Relaxed structures: Ca2Cu3Ge

Films of Ca2Cu3Ge with (10-10) faces were cut to different thicknesses. Each has the bulk's composition, and bare surfaces. Indices refer to the conventional cell of the ordered crystal (P63/mmc). The in-plane lattice was held at the bulk's, and all atoms relaxed.

Ca2Cu3Ge (P63/mmc), relaxed in PBEsol:
{"group": "P6_3/mmc", "cell": {"a": 5.299, "c": 8.37}, "sites": [["Ca", "4f", "1/3", "2/3", 0.0569], ["Cu", "6h", 0.1676, 0.3351, 0.75], ["Ge", "2a", 0, 0, 0]]}

The (10-10) surface of Ca2Cu3Ge (P63/mmc), 4.6 Å film, relaxed in r2SCAN:
12
Lattice="5.3409 0 0 0 8.4493 0 0 0 16.0755" pbc="T T F"
Ca 0 0.252 6.344
Ca 0 3.972 6.344
Cu 2.67 2.112 6.478
Cu 1.241 6.337 7.664
Cu 4.1 6.337 7.664
Ge 2.67 0 8.038
Ge 2.67 4.225 8.038
Cu 1.241 2.112 8.412
Cu 4.1 2.112 8.412
Cu 2.67 6.337 9.597
Ca 0 4.477 9.731
Ca 0 8.197 9.731

The (10-10) surface of Ca2Cu3Ge (P63/mmc), 4.6 Å film, relaxed in PBEsol:
12
Lattice="5.2985 0 0 0 8.3703 0 0 0 16.0755" pbc="T T F"
Ca 0 0.258 6.36
Ca 0 3.928 6.36
Cu 2.649 2.093 6.46
Cu 1.235 6.278 7.666
Cu 4.064 6.278 7.666
Ge 2.649 0 8.038
Ge 2.649 4.185 8.038
Cu 1.235 2.093 8.41
Cu 4.064 2.093 8.41
Cu 2.649 6.278 9.615
Ca 0 4.443 9.715
Ca 0 8.113 9.715

The (10-10) surface of Ca2Cu3Ge (P63/mmc), 9.2 Å film, relaxed in r2SCAN:
24
Lattice="5.3409 0 0 0 8.4493 0 0 0 20.6642" pbc="T T F"
Ca 0 0.282 6.298
Ca 0 3.942 6.298
Cu 2.67 2.112 6.733
Cu 1.308 6.337 7.495
Cu 4.033 6.337 7.495
Ge 2.67 4.237 7.945
Ge 2.67 8.437 7.945
Cu 1.286 2.112 8.788
Cu 4.055 2.112 8.788
Ca 0 4.687 9.556
Ca 0 7.987 9.556
Cu 2.67 6.337 9.653
Cu 0 2.112 11.011
Ca 2.67 0.462 11.108
Ca 2.67 3.763 11.108
Cu 1.385 6.337 11.876
Cu 3.956 6.337 11.876
Ge 0 0.013 12.72
Ge 0 4.212 12.72
Cu 1.362 2.112 13.169
Cu 3.979 2.112 13.169
Cu 0 6.337 13.931
Ca 2.67 4.507 14.366
Ca 2.67 8.167 14.366

The (10-10) surface of Ca2Cu3Ge (P63/mmc), 9.2 Å film, relaxed in PBEsol:
24
Lattice="5.2985 0 0 0 8.3703 0 0 0 20.6642" pbc="T T F"
Ca 0 0.294 6.341
Ca 0 3.891 6.341
Cu 2.649 2.093 6.732
Cu 1.292 6.278 7.501
Cu 4.006 6.278 7.501
Ge 2.649 4.2 7.958
Ge 2.649 8.355 7.958
Cu 1.275 2.093 8.793
Cu 4.023 2.093 8.793
Ca 0 4.65 9.566
Ca 0 7.905 9.566
Cu 2.649 6.278 9.661
Cu 0 2.093 11.004
Ca 2.649 0.465 11.098
Ca 2.649 3.72 11.098
Cu 1.374 6.278 11.871
Cu 3.924 6.278 11.871
Ge 0 0.015 12.707
Ge 0 4.17 12.707
Cu 1.357 2.093 13.163
Cu 3.941 2.093 13.163
Cu 0 6.278 13.933
Ca 2.649 4.479 14.323
Ca 2.649 8.076 14.323

The (10-10) surface of Ca2Cu3Ge (P63/mmc), 13.8 Å film, relaxed in r2SCAN:
36
Lattice="5.3409 0 0 0 8.4493 0 0 0 25.2528" pbc="T T F"
Ca 0 0.277 6.272
Ca 0 3.948 6.272
Cu 2.67 2.112 6.734
Cu 1.315 6.337 7.49
Cu 4.026 6.337 7.49
Ge 2.67 4.247 7.934
Ge 2.67 8.426 7.934
Cu 1.279 2.112 8.781
Cu 4.062 2.112 8.781
Ca 0 4.679 9.527
Ca 0 7.995 9.527
Cu 2.67 6.337 9.676
Ca 2.67 0.484 11.071
Cu 0 2.112 11.081
Ca 2.67 3.741 11.071
Cu 1.324 6.337 11.873
Cu 4.017 6.337 11.873
Ge 0 0 12.626
Ge 0 4.225 12.626
Cu 1.324 2.112 13.38
Cu 4.017 2.112 13.38
Ca 2.67 4.709 14.182
Cu 0 6.337 14.172
Ca 2.67 7.965 14.182
Cu 2.67 2.112 15.576
Ca 0 0.454 15.726
Ca 0 3.771 15.726
Cu 1.279 6.337 16.472
Cu 4.062 6.337 16.472
Ge 2.67 0.023 17.319
Ge 2.67 4.202 17.319
Cu 1.315 2.112 17.763
Cu 4.026 2.112 17.763
Cu 2.67 6.337 18.519
Ca 0 4.501 18.981
Ca 0 8.173 18.981

The (10-10) surface of Ca2Cu3Ge (P63/mmc), 13.8 Å film, relaxed in PBEsol:
36
Lattice="5.2985 0 0 0 8.3703 0 0 0 25.2528" pbc="T T F"
Ca 0 0.29 6.332
Ca 0 3.895 6.332
Cu 2.649 2.093 6.747
Cu 1.297 6.278 7.51
Cu 4.002 6.278 7.51
Ge 2.649 4.208 7.966
Ge 2.649 8.347 7.966
Cu 1.269 2.093 8.803
Cu 4.03 2.093 8.803
Ca 0 4.642 9.552
Ca 0 7.913 9.552
Cu 2.649 6.278 9.693
Ca 2.649 0.485 11.082
Cu 0 2.093 11.086
Ca 2.649 3.7 11.082
Cu 1.32 6.278 11.878
Cu 3.979 6.278 11.878
Ge 0 0 12.626
Ge 0 4.185 12.626
Cu 1.32 2.093 13.375
Cu 3.979 2.093 13.375
Ca 2.649 4.67 14.17
Cu 0 6.278 14.167
Ca 2.649 7.886 14.17
Cu 2.649 2.093 15.56
Ca 0 0.457 15.7
Ca 0 3.728 15.7
Cu 1.269 6.278 16.45
Cu 4.03 6.278 16.45
Ge 2.649 0.023 17.287
Ge 2.649 4.162 17.287
Cu 1.297 2.093 17.743
Cu 4.002 2.093 17.743
Cu 2.649 6.278 18.506
Ca 0 4.476 18.92
Ca 0 8.08 18.92
